Relaxed point defects in Cu2MoS4 (I-42m)

Each is one defect in a periodic cell, named by the atoms that it adds and removes. Nearby atoms may have rearranged, and its site needn't be the most stable one. Unless it was free, the lattice is the bulk crystal's, which may come from another functional.

S in place of one Cu atom (Cu15Mo8S33, charge +1), loosely relaxed in r2SCAN+rVV10:
56
Lattice="-10.7348 0 0 0 -10.7348 0 -5.3674 -5.3674 10.0854" pbc="T T T"
Mo -5.407 -10.707 0
Mo -10.773 -5.492 0.098
Mo -5.359 -5.329 0.068
Cu -2.736 -0.154 0.077
Cu -2.692 -5.277 0.171
Cu -8.004 -5.199 0.234
Cu -10.713 -2.779 0.152
Cu -5.473 -2.643 0.154
S -9.572 -9.071 0.756
S -4.082 -9.452 1.281
S -6.642 -6.659 1.333
S -6.803 -1.142 1.284
S -4.14 -4.03 1.409
S -1.221 -1.274 1.386
S -1.39 -6.533 1.493
S -9.55 -4.174 1.472
S -6.787 -9.377 3.746
S -9.324 -12.155 3.756
S -3.971 -12.166 3.762
S -12.122 -9.363 3.766
S -9.356 -6.801 3.765
S -3.965 -6.797 3.755
S -12.131 -4.01 3.769
S -6.758 -3.997 3.774
Cu -13.412 -10.767 5.036
Mo -13.42 -8.087 5.049
Mo -8.06 -8.091 5.046
Cu -5.376 -8.087 5.006
Cu -8.056 -5.403 5.041
Cu -10.725 -2.711 5.026
Cu -8.055 -10.767 5.066
Cu -10.739 -8.081 5.071
Cu -13.418 -5.405 5.055
Mo -13.409 -2.713 5.053
Mo -8.047 -2.715 5.056
Cu -5.364 -2.711 5.067
S -12.096 -12.15 6.313
S -3.999 -9.38 6.312
S -6.754 -6.806 6.314
S -9.349 -4.009 6.323
S -3.965 -4.009 6.342
S -6.76 -12.162 6.358
S -9.339 -9.37 6.357
S -12.146 -6.802 6.354
S -6.82 -15.256 8.606
S -14.402 -11.571 8.589
S -11.955 -14.769 8.708
S -14.814 -6.795 8.839
S -9.41 -11.948 8.874
S -6.631 -9.499 8.909
S -12.032 -9.38 8.894
S -9.53 -6.735 8.875
S -4.91 -13.053 9.156
Cu -13.487 -15.95 9.926
Mo -5.437 -5.468 9.976
Cu -10.707 -13.388 10.081

S in place of one Mo atom (Cu16Mo7S33, charge -2), relaxed in r2SCAN+rVV10:
56
Lattice="-10.7348 0 0 0 -10.7348 0 -5.3674 -5.3674 10.0854" pbc="T T T"
Mo -5.503 -10.728 0.03
Cu -2.873 -10.609 0.019
Cu -5.425 -8.05 0.009
Mo -10.722 -5.484 0.033
Cu -8.046 -5.402 0.007
Mo -5.369 -5.372 0.015
Cu -2.675 -5.409 0.021
Cu -10.62 -2.855 0.018
Cu -5.412 -2.678 0.001
Cu -8.25 -10.62 0.154
Cu -10.603 -8.223 0.172
S -1.044 -1.032 1.026
S -1.294 -6.751 1.306
S -6.66 -6.65 1.316
S -9.439 -4.181 1.348
S -4.071 -4.063 1.271
S -6.775 -1.316 1.28
S -4.21 -9.447 1.353
S -9.301 -9.316 1.574
S -9.343 -12.102 3.728
S -3.974 -12.128 3.698
S -12.107 -9.352 3.708
S -6.81 -9.308 3.731
S -9.292 -6.829 3.718
S -3.94 -6.782 3.692
S -12.126 -3.953 3.69
S -6.784 -3.944 3.701
Cu -8.062 -10.729 5.04
Cu -2.675 -10.745 4.993
Cu -10.718 -8.086 5.011
Cu -5.338 -8.066 4.984
Mo -2.661 -8.067 4.999
Cu -8.056 -5.354 4.975
Cu -2.66 -5.374 4.98
Cu -10.744 -2.672 5.001
Mo -8.067 -2.673 5.012
Cu -5.375 -2.677 4.997
Mo -2.691 -2.688 4.988
Mo -8.027 -8.039 5.086
S -6.681 -6.691 6.244
S -12.148 -12.146 6.302
S -6.763 -12.135 6.308
S -3.956 -9.349 6.293
S -12.111 -6.764 6.284
S -9.36 -3.98 6.282
S -3.973 -3.989 6.263
S -9.339 -9.343 6.36
S -6.581 -14.752 8.83
S -9.459 -12.053 8.821
S -12.04 -9.469 8.796
S -6.606 -9.528 8.815
S -14.783 -6.57 8.807
S -9.54 -6.591 8.804
S -12.165 -14.788 8.872
S -14.783 -12.145 8.88
S -6.042 -6.014 9.127

S in place of one Mo atom (Cu16Mo7S33, charge -1, atomic moments summing to 0.7 μB), loosely relaxed in r2SCAN+rVV10:
56
Lattice="-10.7348 0 0 0 -10.7348 0 -5.3674 -5.3674 10.0854" pbc="T T T"
Mo -5.489 -10.715 0.042
Cu -5.412 -8.034 0.04
Mo -10.701 -5.48 0.048
Cu -8.022 -5.404 0.035
Mo -5.343 -5.355 0.011
Cu -2.653 -5.391 0.007
Cu -8.231 -10.632 0.155
Cu -10.631 -8.226 0.168
S -0.965 -0.959 0.97
S -1.297 -6.733 1.309
S -4.042 -4.041 1.256
S -6.75 -1.32 1.285
S -4.189 -9.435 1.36
S -6.61 -6.611 1.351
S -9.417 -4.168 1.35
S -9.551 -9.561 1.536
S -3.978 -12.126 3.72
S -6.775 -9.378 3.707
S -12.133 -9.341 3.743
S -9.367 -6.787 3.691
S -3.95 -6.774 3.715
S -12.131 -3.954 3.712
S -6.781 -3.95 3.729
S -9.345 -12.133 3.752
Cu -8.054 -10.744 5.043
Cu -2.691 -10.741 5.025
Cu -10.737 -8.053 5.032
Mo -8.057 -8.064 4.965
Cu -5.359 -8.092 4.964
Mo -2.68 -8.058 5.029
Cu -8.098 -5.369 4.963
Cu -2.671 -5.367 5.004
Cu -10.747 -2.686 5.033
Mo -8.066 -2.689 5.044
Cu -5.375 -2.674 5.022
Mo -2.691 -2.684 5.008
S -6.749 -6.753 6.19
S -12.149 -12.141 6.322
S -6.768 -12.134 6.331
S -9.321 -9.321 6.319
S -3.98 -9.345 6.309
S -12.128 -6.757 6.313
S -9.363 -3.996 6.306
S -3.974 -3.978 6.288
S -14.776 -6.557 8.749
S -6.573 -14.753 8.757
S -9.447 -12.046 8.823
S -12.028 -9.469 8.797
S -6.561 -9.528 8.805
S -9.526 -6.561 8.806
S -12.169 -14.763 8.905
S -14.757 -12.169 8.921
S -6.024 -6.004 9.064
Cu -8.221 -15.91 10.069
Cu -15.91 -8.214 10.058
Cu -10.76 -8.036 10.075

S in place of one Mo atom (Cu16Mo7S33, charge +1, atomic moments summing to 0.8 μB), relaxed in r2SCAN+rVV10:
56
Lattice="-10.7348 0 0 0 -10.7348 0 -5.3674 -5.3674 10.0854" pbc="T T T"
Cu -5.391 -7.977 0.032
Cu -7.957 -5.413 0.016
Cu -8.194 -10.734 0.057
Mo -5.511 -10.667 0.066
Cu -10.704 -8.201 0.12
Mo -10.644 -5.508 0.073
S -3.954 -3.958 1.161
S -11.211 -11.274 1.32
S -4.173 -9.377 1.335
S -1.293 -6.744 1.308
S -9.34 -4.156 1.312
S -6.76 -1.338 1.262
S -9.815 -9.854 1.399
S -6.514 -6.525 1.374
S -9.377 -6.857 3.699
S -12.182 -3.959 3.715
S -9.361 -12.172 3.833
S -4.046 -12.123 3.769
S -6.785 -9.443 3.783
S -12.177 -9.348 3.815
S -3.988 -6.792 3.757
S -6.809 -3.986 3.778
Mo -8.083 -8.117 5.014
Cu -5.391 -8.103 5.02
Cu -8.132 -5.426 4.978
Cu -2.703 -5.372 5.02
Mo -2.734 -2.691 5.024
Cu -5.416 -13.432 5.073
Cu -8.075 -10.794 5.134
Cu -2.747 -10.75 5.079
Cu -10.761 -8.065 5.079
Mo -2.714 -8.054 5.085
Mo -8.099 -2.751 5.107
Cu -10.794 -2.724 5.059
S -6.795 -6.787 6.245
S -12.188 -12.162 6.344
S -12.154 -6.74 6.345
S -9.436 -4.074 6.309
S -3.999 -3.994 6.312
S -6.812 -12.211 6.42
S -9.359 -9.349 6.367
S -4.008 -9.344 6.368
S -6.511 -14.85 8.68
S -6.427 -9.594 8.736
S -11.992 -9.461 8.75
S -14.899 -6.504 8.653
S -9.584 -6.415 8.725
S -9.416 -12.018 8.785
S -12.209 -14.724 8.938
S -14.717 -12.231 8.959
S -6.093 -6.055 9.196
Cu -8.402 -15.407 9.648
Cu -15.478 -8.367 9.683
Cu -7.951 -10.745 10.032
Cu -10.73 -7.981 9.992
Mo -10.647 -10.667 10.062

Cu in place of one S atom (Cu17Mo8S31, charge +1), loosely relaxed in r2SCAN+rVV10:
56
Lattice="-10.7348 0 0 0 -10.7348 0 -5.3674 -5.3674 10.0854" pbc="T T T"
Mo -5.213 -10.643 0.006
Cu -5.239 -7.951 0.039
Mo -10.647 -5.221 0.005
Cu -7.955 -5.235 0.045
Cu -2.526 -10.632 0.081
Cu -10.627 -2.534 0.063
Mo -10.559 -10.567 0.268
Cu -7.875 -10.513 0.283
Cu -10.521 -7.881 0.284
S -3.978 -3.974 1.222
S -3.968 -9.359 1.324
S -6.545 -6.542 1.296
S -1.251 -6.467 1.283
S -9.367 -3.974 1.326
S -6.463 -1.24 1.288
S -1.161 -1.172 1.418
Cu -9.022 -9.016 2.072
S -7.079 -9.568 3.458
S -9.564 -7.059 3.466
S -9.466 -12.277 3.745
S -4.079 -12.266 3.737
S -12.274 -9.46 3.739
S -4.044 -6.845 3.656
S -12.272 -4.082 3.748
S -6.857 -4.044 3.667
Cu -5.527 -8.196 4.746
Cu -8.203 -5.52 4.772
Mo -8.221 -8.219 4.856
Cu -8.193 -10.887 5.009
Cu -2.833 -10.851 5.013
Cu -10.888 -8.189 5.013
Mo -2.836 -8.158 4.996
Cu -2.827 -5.475 5.029
Cu -10.855 -2.833 5.022
Mo -8.162 -2.833 5.005
Cu -5.479 -2.806 5.017
Mo -2.799 -2.795 5.054
S -6.892 -6.891 6.025
S -4.211 -9.443 6.194
S -9.445 -4.202 6.213
S -6.887 -12.267 6.307
S -12.236 -12.229 6.315
S -9.425 -9.428 6.272
S -12.282 -6.886 6.31
S -4.095 -4.08 6.341
S -9.363 -11.936 8.768
S -11.945 -9.363 8.764
S -6.521 -9.269 8.777
S -9.26 -6.524 8.792
S -11.952 -14.709 8.897
S -14.708 -11.956 8.906
S -6.399 -14.648 9.066
S -14.635 -6.402 9.064
Cu -7.955 -10.59 9.995
Cu -10.603 -7.954 9.995
Mo -10.642 -10.64 10.051

Cu in place of one S atom (Cu17Mo8S31, charge -1), loosely relaxed in r2SCAN+rVV10:
56
Lattice="-10.7348 0 0 0 -10.7348 0 -5.3674 -5.3674 10.0854" pbc="T T T"
Mo -5.234 -10.729 0.015
Cu -2.534 -10.645 0.008
Cu -5.284 -8.026 0.045
Cu -2.546 -5.37 0.004
Mo -5.233 -5.342 0.003
Mo -10.557 -10.607 0.125
Mo -10.606 -5.325 0.054
Cu -7.917 -5.313 0.059
Cu -7.89 -0.091 0.133
Cu -10.541 -8.007 0.359
S -3.977 -9.427 1.314
S -6.517 -6.589 1.336
S -9.326 -3.985 1.292
S -3.927 -4.045 1.26
S -6.469 -1.336 1.317
S -1.135 -1.181 1.347
S -1.159 -6.562 1.409
Cu -8.996 -9.423 1.816
S -7.224 -9.331 3.293
S -3.994 -12.264 3.648
S -9.462 -12.256 3.663
S -12.271 -9.344 3.691
S -4.091 -6.754 3.67
S -9.623 -6.607 3.808
S -12.185 -4.081 3.841
S -6.868 -4.042 3.764
Cu -8.221 -10.748 4.811
Cu -5.576 -8.101 4.751
Cu -2.799 -10.801 4.924
Mo -8.29 -8.051 4.859
Mo -2.892 -8.119 4.966
Cu -10.953 -8.047 5.049
Mo -8.122 -2.692 5.017
Cu -5.436 -2.716 4.968
Cu -8.177 -5.375 5.124
Cu -2.841 -5.431 5.085
Cu -10.815 -2.723 5.09
Mo -2.757 -2.747 5.05
S -4.278 -9.467 6.081
S -6.819 -12.021 6.152
S -9.475 -9.394 6.183
S -6.885 -6.906 6.189
S -12.238 -12.123 6.305
S -4.095 -3.981 6.339
S -12.397 -6.897 6.382
S -9.364 -3.918 6.418
S -9.327 -12.031 8.825
S -11.9 -9.439 8.79
S -6.522 -9.437 8.798
S -9.282 -6.598 8.786
S -14.728 -6.548 8.838
S -11.993 -14.799 8.92
S -6.48 -14.682 8.92
S -14.665 -12.11 9.014
Cu -10.565 -8.035 10.033
Cu -16.005 -7.981 10.075

Cu in place of one Mo atom (Cu17Mo7S32, charge -3), loosely relaxed in r2SCAN+rVV10:
56
Lattice="-10.7348 0 0 0 -10.7348 0 -5.3674 -5.3674 10.0854" pbc="T T T"
Cu -5.384 -8.064 0.001
Mo -10.73 -5.386 0.011
Cu -8.055 -5.383 0.019
Mo -5.368 -5.373 0.006
Cu -2.678 -5.372 -0.001
Cu -5.353 -2.689 0.015
Mo -5.351 -0.011 0.006
Cu -8.1 -10.749 0.078
Cu -10.709 -2.626 0.079
S -9.585 -9.606 1.315
S -4.049 -9.451 1.263
S -6.658 -6.668 1.302
S -1.287 -6.695 1.264
S -9.455 -4.113 1.321
S -4.068 -4.086 1.299
S -6.623 -1.285 1.317
S -1.128 -1.145 1.317
S -12.122 -9.339 3.705
S -3.997 -6.73 3.729
S -12.161 -3.949 3.749
S -6.786 -3.947 3.749
S -9.376 -12.093 3.76
S -3.993 -12.116 3.768
S -6.778 -9.308 3.753
S -9.347 -6.745 3.768
Cu -10.756 -13.414 5.039
Mo -8.081 -13.389 5.041
Cu -13.412 -10.721 5.035
Cu -8.053 -10.715 5.038
Cu -10.741 -8.053 5.042
Mo -2.683 -8.045 4.975
Cu -5.387 -13.42 5.056
Mo -2.708 -13.41 5.054
Mo -8.054 -8.028 5.058
Cu -5.367 -8.018 5.055
Cu -2.707 -5.362 5.053
Cu -8.049 -5.348 5.054
S -12.142 -12.122 6.339
S -6.789 -12.115 6.339
S -9.343 -9.329 6.342
S -3.944 -9.291 6.327
S -12.172 -6.784 6.329
S -6.766 -6.74 6.35
S -3.991 -3.968 6.347
S -9.356 -3.948 6.336
S -6.757 -14.723 8.675
S -12.067 -14.845 8.837
S -14.816 -12.062 8.822
S -9.451 -12.032 8.806
S -12.034 -9.442 8.822
S -6.628 -9.402 8.849
S -14.609 -6.857 8.788
S -9.407 -6.66 8.821
Cu -5.343 -5.397 9.798
Cu -5.365 -13.518 10.075
Cu -7.962 -5.379 10.082

Cu in place of one Mo atom (Cu17Mo7S32, charge -2, atomic moments summing to 0.8 μB), relaxed in r2SCAN+rVV10:
56
Lattice="-10.7348 0 0 0 -10.7348 0 -5.3674 -5.3674 10.0854" pbc="T T T"
Cu -10.716 -8.141 0.016
Cu -5.361 -8.067 0.023
Mo -10.725 -5.398 0.017
Cu -8.046 -5.389 0.036
Mo -5.359 -5.379 0.023
Cu -2.672 -5.383 0.026
Cu -5.345 -2.694 0.033
Mo -5.338 -0.012 0.017
Cu -2.596 -0.016 0.022
Cu -8.079 -10.747 0.064
Cu -10.737 -2.658 0.069
S -9.613 -9.654 1.242
S -1.084 -1.118 1.249
S -4.043 -9.459 1.289
S -6.644 -6.674 1.317
S -1.274 -6.699 1.288
S -9.456 -4.119 1.325
S -4.063 -4.094 1.316
S -6.614 -1.285 1.323
S -9.371 -12.096 3.737
S -12.145 -9.322 3.732
S -6.785 -9.31 3.744
S -3.993 -6.74 3.742
S -12.161 -3.945 3.741
S -6.786 -3.947 3.748
S -3.997 -12.112 3.756
S -9.352 -6.738 3.753
Cu -10.76 -13.397 5.025
Mo -8.082 -13.387 5.031
Mo -2.709 -13.403 5.044
Cu -8.071 -10.709 5.028
Cu -2.696 -10.718 5.036
Cu -10.748 -8.037 5.033
Mo -8.062 -8.025 5.044
Cu -5.379 -8.031 5.046
Mo -2.695 -8.037 5.02
Cu -2.704 -5.352 5.043
Cu -8.061 -5.344 5.049
Cu -5.39 -13.408 5.05
S -12.147 -12.114 6.33
S -6.792 -12.109 6.328
S -9.353 -9.32 6.331
S -3.971 -9.312 6.331
S -12.152 -6.758 6.326
S -6.773 -6.742 6.339
S -3.99 -3.959 6.339
S -9.361 -3.941 6.326
S -6.794 -14.678 8.734
S -12.044 -14.837 8.846
S -14.802 -12.074 8.841
S -9.441 -12.032 8.822
S -12.021 -9.451 8.835
S -6.64 -9.429 8.849
S -14.612 -6.868 8.845
S -9.392 -6.667 8.843
Cu -5.346 -5.393 9.645

Cu in place of one Mo atom (Cu17Mo7S32, charge -4, atomic moments summing to 0.7 μB), loosely relaxed in r2SCAN+rVV10:
56
Lattice="-10.7348 0 0 0 -10.7348 0 -5.3674 -5.3674 10.0854" pbc="T T T"
Cu -8.098 -10.733 0.025
Cu -5.377 -8.062 0.004
Cu -8.057 -5.368 0.005
Mo -5.369 -5.373 0.001
Cu -5.374 -2.687 0.002
Cu -10.743 -2.631 0.027
Mo -5.37 -0.008 0
Cu -2.628 -0.006 0.007
S -4.076 -9.463 1.285
S -9.447 -9.435 1.291
S -6.669 -6.667 1.288
S -1.276 -6.663 1.275
S -9.456 -4.07 1.286
S -4.073 -4.074 1.285
S -6.667 -1.286 1.287
S -1.288 -1.278 1.301
S -12.103 -9.362 3.733
S -3.994 -6.734 3.745
S -9.379 -12.092 3.76
S -3.986 -12.125 3.775
S -6.758 -9.335 3.778
S -9.344 -6.751 3.773
S -12.136 -3.979 3.78
S -6.755 -3.975 3.758
Cu -10.746 -13.411 5.046
Mo -8.069 -13.401 5.023
Cu -13.414 -10.733 5.041
Cu -8.062 -10.724 5.045
Cu -10.735 -8.054 5.046
Mo -2.676 -8.057 4.988
Cu -5.363 -8.035 5.048
Cu -5.374 -13.42 5.059
Mo -2.699 -13.423 5.063
Mo -8.045 -8.035 5.062
Cu -8.046 -5.36 5.05
Cu -2.695 -5.37 5.058
S -12.126 -12.118 6.337
S -6.771 -12.118 6.325
S -9.35 -9.343 6.339
S -3.957 -9.32 6.317
S -12.149 -6.78 6.324
S -6.738 -6.735 6.334
S -9.35 -3.967 6.323
S -3.996 -3.993 6.339
S -12.042 -14.829 8.811
S -6.733 -14.739 8.79
S -14.819 -12.029 8.803
S -9.443 -12.037 8.811
S -12.031 -9.446 8.804
S -6.648 -9.422 8.813
S -14.677 -6.794 8.781
S -9.432 -6.655 8.815
Cu -5.333 -5.392 9.959
Cu -16.094 -13.469 10.076
Cu -8.049 -10.732 10.081
Mo -5.365 -10.731 10.081

Mo in place of one S atom (Cu16Mo9S31, charge -2), loosely relaxed in r2SCAN+rVV10:
56
Lattice="-10.7348 0 0 0 -10.7348 0 -5.3674 -5.3674 10.0854" pbc="T T T"
Cu -2.63 -10.713 0.036
Mo -10.657 -5.328 0.046
Mo -5.335 -10.659 0.056
Cu -5.29 -7.967 0.137
Cu -7.957 -5.28 0.136
Mo -10.678 -10.674 0.523
Cu -8.012 -10.578 0.573
Cu -10.57 -7.996 0.602
S -3.948 -3.953 1.127
S -9.431 -3.988 1.327
S -4.018 -9.432 1.361
S -6.49 -6.492 1.393
S -1.301 -6.445 1.384
S -1.43 -1.438 1.351
S -6.473 -1.312 1.362
Mo -9.65 -9.65 2.642
S -7.258 -9.458 3.31
S -9.466 -7.259 3.31
S -3.876 -6.848 3.516
S -6.864 -3.887 3.497
S -9.525 -11.977 3.587
S -11.973 -9.523 3.606
S -4.029 -12.245 3.686
S -12.247 -4.017 3.693
Cu -8.106 -5.322 4.742
Mo -2.62 -8.178 4.825
Cu -5.314 -8.075 4.776
Mo -8.182 -2.628 4.805
Cu -2.659 -10.842 4.88
Cu -2.771 -5.468 4.944
Cu -5.473 -2.791 4.925
Cu -10.846 -2.641 4.885
Cu -8.124 -10.71 5.035
Cu -10.704 -8.129 5.043
Mo -8.067 -8.069 4.981
Mo -2.787 -2.782 5.017
S -6.649 -6.624 5.906
S -9.443 -4.035 6.044
S -4.034 -9.435 6.06
S -6.881 -12.193 6.195
S -12.176 -6.878 6.212
S -12.223 -12.212 6.292
S -4.103 -4.101 6.252
S -9.27 -9.283 6.422
S -6.476 -9.462 8.68
S -9.443 -6.464 8.71
S -9.409 -12.028 8.79
S -12.011 -9.422 8.771
S -12.15 -14.683 9.112
S -14.673 -12.165 9.146
S -6.466 -14.661 9.223
S -14.697 -6.44 9.179
Cu -7.964 -10.677 9.949
Cu -10.674 -7.969 9.946
Mo -10.648 -10.657 10.042
Cu -5.37 -7.991 10.073

Mo in place of one S atom (Cu16Mo9S31, charge -1, atomic moments summing to 0.9 μB), loosely relaxed in r2SCAN+rVV10:
56
Lattice="-10.7348 0 0 0 -10.7348 0 -5.3674 -5.3674 10.0854" pbc="T T T"
Mo -5.339 -10.666 0.042
Cu -2.633 -10.723 0.006
Mo -10.663 -5.338 0.026
Cu -5.294 -7.975 0.112
Cu -7.965 -5.303 0.106
Mo -10.685 -10.682 0.486
Cu -8.018 -10.597 0.571
Cu -10.594 -8.012 0.577
S -3.947 -3.958 1.103
S -4.013 -9.432 1.332
S -9.427 -4.002 1.3
S -1.427 -1.439 1.324
S -6.472 -1.33 1.344
S -6.498 -6.504 1.372
S -1.321 -6.457 1.35
Mo -9.634 -9.603 2.618
S -7.249 -9.438 3.283
S -9.469 -7.222 3.32
S -9.522 -12.017 3.572
S -12.013 -9.513 3.602
S -3.885 -6.814 3.574
S -6.838 -3.907 3.56
S -4.031 -12.238 3.706
S -12.233 -4.025 3.726
Mo -2.628 -8.157 4.85
Cu -5.3 -8.047 4.835
Cu -8.08 -5.306 4.836
Mo -8.165 -2.629 4.825
Cu -2.672 -10.833 4.89
Cu -10.838 -2.642 4.904
Cu -8.106 -10.71 4.992
Cu -10.709 -8.121 5.038
Mo -8.081 -8.079 4.968
Cu -2.74 -5.458 5.016
Cu -5.464 -2.762 4.981
Mo -2.78 -2.774 5.036
S -6.679 -6.666 5.972
S -4.008 -9.416 6.092
S -9.422 -3.986 6.095
S -6.887 -12.165 6.207
S -12.165 -6.891 6.247
S -12.219 -12.198 6.305
S -4.083 -4.076 6.301
S -9.281 -9.31 6.382
S -6.473 -9.462 8.66
S -9.451 -6.468 8.689
S -9.42 -12.031 8.765
S -12.017 -9.43 8.755
S -12.16 -14.7 9.097
S -14.694 -12.178 9.116
S -6.468 -14.685 9.184
S -14.702 -6.443 9.162
Cu -7.969 -10.676 9.913
Cu -10.673 -7.977 9.922
Mo -10.653 -10.664 10.025
Cu -5.368 -7.998 10.053

Mo in place of one Cu atom (Cu15Mo9S32, charge +1, atomic moments summing to 1.7 μB), loosely relaxed in r2SCAN+rVV10:
56
Lattice="-10.7348 0 0 0 -10.7348 0 -5.3674 -5.3674 10.0854" pbc="T T T"
Mo -5.364 -10.73 0.001
Mo -10.738 -8.043 0.011
Cu -8.033 -5.341 0.043
Cu -2.691 -10.751 0.064
S -9.419 -9.441 1.295
S -4.091 -9.444 1.31
S -6.642 -6.648 1.302
S -1.307 -6.632 1.299
S -4.062 -4.077 1.272
S -9.441 -4.038 1.302
S -6.664 -1.281 1.277
S -1.277 -1.319 1.312
S -9.335 -12.134 3.743
S -9.334 -6.776 3.743
S -12.141 -3.972 3.747
S -3.984 -12.131 3.754
S -6.762 -9.355 3.772
S -12.141 -9.335 3.753
S -3.987 -6.765 3.767
S -6.764 -3.98 3.756
Cu -2.692 -10.735 5.039
Cu -10.737 -8.053 5.037
Mo -8.054 -8.064 5.047
Mo -2.688 -8.05 5.049
Cu -8.055 -5.377 5.037
Cu -2.688 -5.369 5.043
Cu -10.738 -2.682 5.027
Mo -8.057 -2.695 5.037
Cu -5.373 -2.689 5.048
Mo -2.687 -2.682 5.039
Cu -8.061 -10.746 5.052
Cu -5.372 -8.06 5.059
S -12.127 -12.127 6.319
S -6.773 -12.143 6.337
S -9.352 -9.347 6.332
S -3.97 -9.345 6.341
S -12.127 -6.759 6.328
S -6.773 -6.767 6.337
S -9.355 -3.984 6.314
S -3.969 -3.97 6.336
S -12.004 -14.814 8.771
S -6.679 -14.802 8.793
S -14.792 -12.033 8.788
S -9.452 -12.016 8.782
S -12.028 -9.447 8.799
S -6.642 -9.4 8.756
S -14.812 -6.685 8.773
S -9.427 -6.647 8.815
Cu -8.054 -10.693 10.018
Cu -13.398 -5.391 10.023
Cu -10.734 -13.416 10.083
Mo -10.728 -10.732 10.083
Mo -5.36 -10.643 10.074
Cu -10.733 -8.048 10.08
Cu -5.364 -8.044 10.08
Mo -16.097 -5.445 10.083
